Relaxed surfaces of LaCoNiIr3 (P-6m2)

Miller indices refer to the conventional cell with roughly a = 5.3 Å, c = 4.0 Å. A slab's termination, or an adsorbate's site, needn't be the most stable one. Unless it was free, the lattice is the bulk crystal's, which may come from another functional.

A (10-10) slab (4 Co, 12 Ir, 4 La and 4 Ni atoms, net moment 2.2 μB), relaxed in r2SCAN with the first 12 atoms held:
24
Lattice="4.0057 0 0 0 5.3194 0 0 0 32.5961" pbc="T T F"
Ni 0 0 12.445
Ir 2.003 1.321 13.199
Ir 2.003 3.998 13.199
Co 0 2.66 13.966
La 0 0 15.507
Ir 2.003 2.66 15.525
Ni 0 2.66 17.071
Ir 2.003 1.339 17.824
Ir 2.003 3.981 17.824
Co 0 0 18.591
La 0 2.66 20.133
Ir 2.003 0 20.151
Co 0 0 8.175
Ni 0 2.66 8.168
Ir 2.003 1.355 8.754
Ir 2.003 3.964 8.754
Ir 2.003 0 10.912
La 0 2.66 10.974
Ni 0 0 21.644
Ir 2.003 1.348 22.422
Ir 2.003 3.971 22.422
Co 0 2.66 23.284
La 0 0 24.551
Ir 2.003 2.66 24.703

A (10-10) slab (4 Co, 12 Ir, 4 La and 4 Ni atoms, net moment 1.2 μB), relaxed in r2SCAN with the first 12 atoms held:
24
Lattice="4.0057 0 0 0 5.3194 0 0 0 32.6002" pbc="T T F"
La 0 2.66 12.445
Ir 2.003 0 12.463
Ni 0 0 14.009
Ir 2.003 1.321 14.762
Ir 2.003 3.998 14.762
Co 0 2.66 15.529
La 0 0 17.071
Ir 2.003 2.66 17.089
Ni 0 2.66 18.634
Ir 2.003 1.339 19.388
Ir 2.003 3.981 19.388
Co 0 0 20.155
Ir 2.003 2.66 7.877
La 0 0 7.999
Ni 0 2.66 9.342
Ir 2.003 1.338 10.131
Ir 2.003 3.982 10.131
Co 0 0 10.951
Ir 2.003 0 21.691
La 0 2.66 21.695
Ni 0 0 23.503
Ir 2.003 1.364 23.922
Ir 2.003 3.955 23.922
Co 0 2.66 24.633

A (11-21) slab (10 Co, 30 Ir, 10 La and 10 Ni atoms, net moment 0.1 μB), relaxed in r2SCAN with the first 14 atoms held:
60
Lattice="9.2509 0 0 0 9.6165 0 0 0 26.7187" pbc="T T F"
Ir 4.635 1.669 12.251
Ir 0.01 6.477 12.251
Ir 2.309 0.928 13.367
Ir 6.934 0.938 13.352
Co 3.076 3.337 13.359
Ni 6.181 3.337 13.359
La 9.243 3.337 13.359
Ir 2.309 5.746 13.352
Ir 6.934 5.736 13.367
Ni 1.556 8.145 13.359
La 4.617 8.145 13.359
Co 7.701 8.145 13.359
Ir 0.01 0.197 14.467
Ir 4.635 5.006 14.467
Ir 0.005 9.268 8.1
Ni 1.44 1.485 8.915
Co 7.81 1.508 8.902
Ni 6.009 6.219 8.931
Co 3.269 6.252 8.903
La 4.59 1.515 9.033
Ir 2.349 3.936 9.045
La 0.002 6.291 8.987
Ir 2.237 8.65 9.022
Ir 7.046 8.619 9.02
Ir 6.905 3.967 9.056
Ir 4.647 8.096 9.839
Ir 0.011 3.264 9.967
Ni 6.169 -0.001 11.14
Ir 2.311 2.381 11.128
Ir 6.924 2.386 11.11
Ir 2.291 7.176 11.115
Ir 6.947 7.178 11.127
La 0 0.048 11.171
Ni 1.54 4.795 11.2
La 4.627 4.862 11.18
Co 3.052 9.558 11.232
Co 7.672 4.754 11.262
La 4.609 1.818 15.546
Co 7.647 1.919 15.491
La 0.013 6.631 15.524
Co 3.053 6.727 15.459
Ni 6.165 6.687 15.526
Ni 1.529 1.874 15.583
Ir 2.327 4.306 15.59
Ir 6.941 4.314 15.608
Ir 2.29 9.098 15.607
Ir 6.928 9.101 15.583
Ir 4.625 8.222 16.753
Ir 9.243 3.382 16.897
La 9.22 0.32 17.687
Ir 6.866 2.779 17.683
Ir 2.397 2.877 17.701
La 4.66 5.185 17.728
Ir 2.277 7.517 17.66
Ir 6.965 7.576 17.68
Co 3.17 0.362 17.818
Ni 6.052 0.377 17.803
Ni 1.377 5.26 17.773
Co 7.899 5.306 17.785
Ir 4.612 2.224 18.602

A (10-11) slab (8 Co, 24 Ir, 8 La and 8 Ni atoms), relaxed in r2SCAN with the first 16 atoms held:
48
Lattice="6.6589 0 0 2.4096 9.7887 0 0 0 26.7345" pbc="T T F"
Ir 1.975 0.876 11.344
Ir 6.509 5.771 11.344
Ni 4.249 4.795 11.859
Ni 8.784 9.69 11.859
Ir 4.114 0.35 12.866
Ir 3.044 2.812 12.866
La 6.374 2.795 12.86
Ir 1.989 5.244 12.866
La 4.249 7.689 12.86
Ir 7.579 7.706 12.866
Co 1.84 0.815 13.868
Co 6.374 5.709 13.868
Ir 4.1 4.725 14.369
Ir 8.634 9.619 14.369
Ni 1.84 3.749 14.883
Ni 6.374 8.644 14.883
Co 6.467 2.801 7.897
Co 4.342 7.696 7.897
Ir 4.207 1.895 8.588
Ir 2.083 6.789 8.588
Ni 2.032 0.945 8.711
Ni 6.567 5.84 8.711
Ir 6.504 1.361 9.838
Ir 5.426 3.9 9.81
Ir 4.38 6.256 9.838
Ir 3.301 8.795 9.81
La 2.103 3.86 9.855
La 6.638 8.754 9.855
Co 4.297 1.864 10.953
Co 2.172 6.758 10.953
La 3.971 1.765 15.845
La 1.846 6.659 15.845
Ir 0.65 1.77 15.879
Ir 6.238 4.223 15.892
Ir 5.184 6.664 15.879
Ir 4.113 9.118 15.892
Co 3.968 4.725 16.888
Co 8.503 9.62 16.888
Ir 1.621 3.652 17.448
Ir 6.155 8.546 17.448
Ni 5.995 2.65 17.869
Ni 3.87 7.545 17.869
La 1.581 0.735 18.745
La 6.116 5.629 18.745
Ir 4.79 0.71 18.771
Ir 3.755 3.094 18.757
Ir 2.666 5.604 18.771
Ir 8.289 7.988 18.757

A (20-21) slab (12 Co, 36 Ir, 12 La and 12 Ni atoms, net moment 0.1 μB), relaxed in r2SCAN with the first 26 atoms held:
72
Lattice="9.6165 0 0 -2.9424 10.2575 0 0 0 27.6298" pbc="T T F"
La 1.471 3.207 11.817
La 0 8.336 11.817
Ni 6.279 4.617 12.492
Ni 4.808 9.746 12.492
Ir 0.533 0.171 12.811
Ir 5.351 0.165 12.824
Ir 4.611 2.745 12.824
Ir -0.938 5.3 12.811
Ir 3.88 5.293 12.824
Ir 3.14 7.873 12.824
Co 2.942 0.859 13.149
Co 1.471 5.988 13.149
La 7.751 2.25 13.815
La 6.279 7.378 13.815
Ni 2.942 3.66 14.49
Ni 1.471 8.789 14.49
Ir 1.274 1.787 14.822
Ir 0.543 4.336 14.822
Ir 5.342 4.342 14.809
Ir -0.197 6.916 14.822
Ir -0.928 9.465 14.822
Ir 3.871 9.471 14.809
Co 7.751 5.031 15.147
Co 6.279 10.16 15.147
La 4.414 1.292 15.813
La 2.942 6.421 15.813
La 0.221 0.162 8.131
Ni 4.831 1.413 8.572
Ni 3.404 6.556 8.578
Ir 7.187 2.004 8.92
Ir 2.405 2.168 8.943
Ir 1.841 4.64 8.91
Ir 5.711 7.249 8.924
Ir 1.051 7.341 8.917
Ir 0.243 9.754 8.936
Co -0.101 3.161 9.098
Co -1.397 7.823 9.157
La 4.841 4.17 9.808
La 3.321 9.281 9.833
Ni -0.059 5.531 10.284
Ni 1.52 0.458 10.561
Ir 3.916 1.15 10.826
Ir 8.716 1.131 10.812
Ir 7.906 3.698 10.849
Ir 7.171 6.235 10.804
Ir 6.511 8.848 10.802
Ir 2.4 6.254 10.854
Co 6.301 1.808 11.2
Co 4.8 7.038 11.208
Ni -0.36 2.69 16.514
Ni -1.89 7.846 16.451
Ir 7.52 0.807 16.834
Ir 2.047 3.389 16.768
Ir 6.858 3.381 16.784
Ir 6.108 5.963 16.79
Ir 0.515 8.484 16.805
Ir 5.295 8.485 16.834
Co 2.892 9.206 17.064
Co 4.569 4.116 17.543
La 1.078 0.315 17.765
La -0.465 5.476 17.788
Ni 5.794 1.921 18.478
Ni 4.442 6.654 18.474
Ir 3.369 2.298 18.74
Ir 8.289 2.356 18.749
Ir 2.583 5.022 18.737
Ir 2.014 7.48 18.69
Ir 6.849 7.618 18.725
Ir 1.26 10.17 18.693
Co 0.979 3.084 18.98
Co -0.384 8.266 19.117
La 4.197 9.565 19.521

A (30-31) slab (16 Co, 48 Ir, 16 La and 16 Ni atoms), relaxed in r2SCAN with the first 36 atoms held:
96
Lattice="10.6712 0 0 2.6516 12.8714 0 0 0 26.4184" pbc="T T F"
Co 5.35 1.538 11.413
Co 10.686 1.538 11.413
La 2.677 5.829 11.413
La 8.013 5.829 11.413
Ni 5.358 10.116 11.423
Ni 10.694 10.116 11.423
Ir 4.018 12.261 11.421
Ir 6.67 12.261 11.422
Ir 9.354 12.261 11.421
Ir 12.006 12.261 11.422
Ir 5.353 7.701 12.125
Ir 10.688 7.701 12.125
Co 5.35 5.278 12.848
Co 10.686 5.278 12.848
La 2.677 9.569 12.848
La 8.013 9.569 12.848
Ni 2.707 0.984 12.858
Ni 8.042 0.984 12.858
Ir 1.367 3.13 12.856
Ir 4.018 3.13 12.857
Ir 6.702 3.13 12.856
Ir 9.354 3.13 12.857
Ir 5.353 11.441 13.56
Ir 10.688 11.441 13.56
La 5.361 0.437 14.283
La 10.697 0.437 14.283
Ni 2.707 4.724 14.293
Ni 8.042 4.724 14.293
Ir 4.018 6.869 14.292
Ir 6.702 6.87 14.291
Ir 9.354 6.869 14.292
Ir 12.038 6.87 14.291
Co 5.35 9.018 14.283
Co 10.686 9.018 14.283
Ir 2.701 2.309 14.995
Ir 8.037 2.309 14.995
Ir 2.663 9.397 7.997
Ir 7.999 9.397 7.997
Co 2.796 6.923 8.543
Co 8.131 6.923 8.543
Ni 5.362 2.605 8.633
Ni 10.697 2.605 8.633
Ir 1.411 4.691 8.681
Ir 3.937 4.69 8.686
Ir 6.746 4.691 8.681
Ir 9.272 4.69 8.686
La 5.283 11.076 8.666
La 10.619 11.076 8.666
Ir 5.354 0.269 9.313
Ir 10.69 0.269 9.313
Ni 5.34 6.403 9.83
Ni 10.675 6.403 9.83
La 2.675 2.141 10.008
La 8.01 2.141 10.008
Ir 4.029 8.524 10.005
Ir 6.657 8.522 9.975
Ir 9.365 8.524 10.005
Ir 11.993 8.522 9.975
Co 2.711 10.671 10.053
Co 8.047 10.671 10.053
Ir 5.356 3.97 10.731
Ir 10.692 3.97 10.731
La 5.37 4.183 15.704
La 10.705 4.183 15.704
Ir 4.007 10.609 15.72
Ir 6.705 10.596 15.732
Ir 9.343 10.609 15.72
Ir 12.041 10.596 15.732
Co 5.408 12.764 15.668
Co 10.743 12.764 15.668
Ni 2.707 8.443 15.756
Ni 8.042 8.443 15.756
Ir 2.7 6.041 16.396
Ir 8.036 6.041 16.396
Ir 1.318 1.476 17.081
Ir 4.089 1.506 17.094
Ir 6.653 1.476 17.081
Ir 9.424 1.506 17.094
La 5.371 7.923 17.071
La 10.707 7.923 17.071
Ni 2.675 12.236 17.137
Ni 8.01 12.236 17.137
Co 2.682 3.481 17.726
Co 8.018 3.481 17.726
Ir 2.686 9.766 17.851
Ir 8.022 9.766 17.851
La 5.336 11.803 18.306
La 10.672 11.803 18.306
Ni 5.426 3.254 18.35
Ni 10.762 3.254 18.35
Ir 4.117 5.419 18.438
Ir 9.453 5.419 18.438
Ir 1.288 5.451 18.449
Ir 6.623 5.451 18.449
Co 2.697 7.458 18.651
Co 8.033 7.458 18.651

A (21-32) slab (8 Co, 24 Ir, 8 La and 8 Ni atoms, net moment 0.3 μB), relaxed in r2SCAN with the first 19 atoms held:
48
Lattice="6.6589 0 0 -1.8397 11.2488 0 0 0 25.7376" pbc="T T F"
Ni 2.41 6.904 10.902
Ir 1.205 4.722 11.339
La 4.534 4.707 11.329
Co 0 2.53 11.767
Ir 4.385 1.447 11.985
Ir 0.149 7.065 11.993
Ni 2.125 0.369 12.218
La 2.41 9.422 12.644
Ir -0.92 9.436 12.655
Co 4.534 7.244 13.083
Ir 6.523 0.53 13.309
Ir 2.26 6.161 13.3
Ni 0 5.083 13.534
La 2.125 2.887 13.96
Ir 5.454 2.902 13.97
Co 4.249 0.709 14.399
Ir 4.399 5.245 14.625
Ir 0.136 10.875 14.616
Ni 4.534 9.797 14.85
Co 2.545 10.8 7.864
Ir 4.794 4.329 8.238
Ni 4.804 8.763 8.297
Ir 0.329 9.683 8.253
La 0.334 6.513 8.747
Ir 3.733 6.486 8.819
Co 2.49 4.257 9.152
Ir 2.532 8.769 9.239
Ni 4.448 2.218 9.458
Ir 0.073 3.362 9.459
Ir 3.334 0.044 9.999
La 4.809 11.24 10.022
Ir 2.196 2.268 10.6
Co 0.323 9.149 10.595
Ir 4.698 7.989 10.679
La 0.018 7.646 15.208
Ir 3.321 7.611 15.281
Co 2.153 5.386 15.637
Ir -0.2 4.299 15.963
Ir 2.331 10.01 16.039
Ni 4.163 3.212 16.128
Ir 2.868 1.101 16.531
La 6.335 1.136 16.545
Ir 1.94 3.42 17.107
Co 0.067 10.003 17.067
Ir 4.435 8.988 17.181
Ni 1.98 7.961 17.411
Ir 0.961 5.793 17.719
La 4.341 5.802 17.655

A (21-31) slab (14 Co, 42 Ir, 14 La and 14 Ni atoms), relaxed in r2SCAN with the first 28 atoms held:
84
Lattice="10.0809 0 0 -4.775 12.2435 0 0 0 26.2978" pbc="T T F"
Co 7.067 1.601 11.554
Co -0.361 7.722 11.554
Ir -0.269 5.211 11.828
Ir 2.384 11.333 11.828
Ni -0.164 2.712 12.09
Ni 2.489 8.834 12.09
Ir 1.323 0.752 12.611
La 2.646 3.808 12.618
Ir 7.702 3.814 12.621
Ir 3.976 6.874 12.611
Ir 0.275 9.936 12.621
La 5.298 9.93 12.618
Co 5.475 4.912 13.151
Co -1.952 11.033 13.151
Ir 5.568 2.4 13.425
Ir -1.86 8.522 13.425
Ni -1.756 6.023 13.687
Ni 0.897 12.145 13.687
Ir 3.458 1.003 14.218
La 8.482 0.997 14.215
Ir -0.269 4.063 14.208
La 1.054 7.119 14.215
Ir 6.111 7.125 14.218
Ir 2.384 10.185 14.208
Co 1.231 2.101 14.748
Co 3.884 8.222 14.748
Ir 3.976 5.711 15.022
Ir -3.452 11.833 15.022
Ir 1.277 2.987 7.915
Ir 3.93 9.109 7.915
Ir 7.683 6.041 8.107
La 2.767 6.082 8.074
La -4.661 12.204 8.074
Ir 0.255 12.163 8.107
Co 3.065 1.304 8.235
Co 5.718 7.426 8.236
Ni 5.529 2.226 8.794
Ir 5.66 4.768 8.758
Ni -1.899 8.348 8.794
Ir -1.768 10.89 8.758
Ir 3.425 3.428 9.418
Ir 6.078 9.55 9.418
Ir 7.079 0.247 9.462
La 8.431 3.302 9.461
Ir -0.349 6.368 9.462
La 1.003 9.424 9.461
Co 1.204 4.436 9.934
Co 3.857 10.558 9.934
Ir 1.328 1.927 10.24
Ir 3.98 8.049 10.24
Ni 4.125 5.554 10.543
Ni -3.304 11.675 10.543
La 4.213 0.547 11.045
Ir 9.301 0.509 10.979
Ir 5.577 3.539 11.008
Ir 1.873 6.631 10.979
La 6.866 6.669 11.045
Ir -1.851 9.661 11.008
Ni 4.125 3.182 15.295
Ni -3.303 9.303 15.295
La 6.932 4.357 15.705
La -0.496 10.479 15.705
Ir 5.59 1.255 15.772
Ir 1.91 4.227 15.844
Ir -1.838 7.377 15.772
Ir 4.563 10.349 15.844
Ir -0.329 2.825 16.54
Ir 2.323 8.947 16.54
Co -0.128 5.289 16.795
Co 2.525 11.41 16.795
Ni 9.763 0.319 16.894
Ni 2.335 6.441 16.894
La 2.677 1.481 17.301
Ir 7.675 1.612 17.298
Ir 4.02 4.54 17.335
La 5.33 7.603 17.301
Ir 0.247 7.734 17.298
Ir -3.408 10.661 17.335
Ir 5.513 0.323 18.085
Co 5.69 2.91 18.086
Ni 8.117 3.976 18.081
Ir -1.915 6.445 18.085
Co -1.738 9.032 18.086
Ni 0.688 10.098 18.081

A (21-30) slab (12 Co, 36 Ir, 12 La and 12 Ni atoms, net moment 2.3 μB), relaxed in r2SCAN with the first 28 atoms held:
72
Lattice="8.0114 0 0 0 14.0983 0 0 0 26.1248" pbc="T T F"
Ir 2.003 2.001 11.324
Ir 6.009 2.001 11.324
La 0 9.061 11.31
La 4.006 9.061 11.31
Co 0 12.08 11.892
Co 4.006 12.08 11.892
Ir 2.003 6.531 12.181
Ir 6.009 6.531 12.181
Ir 2.003 13.593 12.192
Ir 6.009 13.593 12.192
Ni 0 0.986 12.49
Ni 4.006 0.986 12.49
La 0 4.019 13.056
La 4.006 4.019 13.056
Ir 2.003 11.057 13.069
Ir 6.009 11.057 13.069
Co 0 7.038 13.638
Co 4.006 7.038 13.638
Ir 2.003 1.489 13.926
Ir 6.009 1.489 13.926
Ir 2.003 8.551 13.937
Ir 6.009 8.551 13.937
Ni 0 10.043 14.236
Ni 4.006 10.043 14.236
Ir 2.003 6.015 14.814
Ir 6.009 6.015 14.814
La 0 13.076 14.801
La 4.006 13.076 14.801
Ir 5.992 11.947 7.988
La 3.998 5.157 8.164
Co 4.016 8.364 8.487
Co 8.006 7.826 8.641
Ir 2.083 2.477 8.788
Ir 5.927 2.474 8.786
Ir 6.157 9.508 8.79
Ir 1.883 9.543 8.898
Ni 3.987 10.908 8.957
Ni 0.032 11.174 9
Ir 2.128 7.098 9.605
Ir 5.872 7.087 9.616
La 4.034 14.054 9.606
La 7.969 0.025 9.652
Co 0.001 3.101 9.972
Co 4.004 2.933 10.188
Ir 1.998 4.535 10.404
Ir 6.011 4.523 10.419
Ir 2.03 11.565 10.421
Ni 8.008 6.048 10.545
Ir 5.992 11.571 10.475
Ni 4.003 5.965 10.864
Co 8.005 2.168 15.245
Ir 1.991 10.567 15.639
Ir 2.007 3.526 15.677
Ir 6.001 3.52 15.694
Ir 6.025 10.561 15.7
Co 4.004 2.062 15.837
Ni 0 5.033 15.97
Ni 4.008 4.983 16.097
Ir 1.845 0.937 16.489
Ir 6.157 0.92 16.496
La 3.955 7.992 16.487
La 0.051 8.054 16.535
Co 4.04 11.007 17.114
Co 7.986 11.21 17.176
Ir 5.917 12.602 17.229
Ir 1.953 5.557 17.33
Ir 6.062 5.554 17.328
Ir 2.127 12.62 17.315
Ni 4.005 0.151 17.388
Ni 0.013 13.763 17.594
La 8.009 2.856 17.958
Ir 2.014 10.157 18.149

A (11-22) slab (8 Co, 24 Ir, 8 La and 8 Ni atoms), relaxed in r2SCAN:
48
Lattice="6.6589 0 0 0 9.2509 0 0 0 28.429" pbc="T T F"
Ir 2.134 2.189 8.003
Co 0.038 3.247 8.638
La 6.588 0.125 8.745
Ni 6.61 5.924 8.674
Ir 3.354 9.237 8.797
Ir 4.385 2.279 9.426
Ir 4.51 7.092 9.413
La 2.201 4.594 10.186
Ir 5.337 4.626 10.206
Co 2.19 7.645 10.232
Ni 2.119 1.551 10.304
Ir 6.571 6.973 10.933
Ir 6.503 2.319 11.018
Ir 0.863 0.013 11.812
La 4.167 0.014 11.85
Co 4.216 3.023 11.82
Ni 4.233 6.257 11.771
Ir 1.946 6.897 12.63
Ir 1.952 2.306 12.67
Ni 6.325 1.52 13.4
Ir 3.088 4.639 13.367
La 6.406 4.619 13.384
Co 6.329 7.75 13.374
Ir 4.105 2.318 14.247
Ir 4.11 6.943 14.182
Ni 1.889 6.145 15.03
La 1.809 9.245 15.045
Ir 5.126 0.013 15.063
Co 1.885 3.124 15.056
Ir 6.268 2.272 15.799
Ir 6.262 6.931 15.759
Ir 0.692 4.639 16.618
La 4.047 4.64 16.58
Co 3.998 7.648 16.61
Ni 3.981 1.632 16.658
Ir 1.711 6.945 17.412
Ir 1.643 2.348 17.496
Ni 6.095 6.176 18.125
Ir 2.878 0 18.224
Co 6.025 3.02 18.198
La 6.013 9.221 18.243
Ir 3.704 2.466 19.016
Ir 3.829 6.904 19.003
Ir 4.86 4.612 19.633
La 1.626 4.75 19.684
Ni 1.604 1.299 19.755
Co 1.516 7.873 19.792
Ir 6.08 6.814 20.426
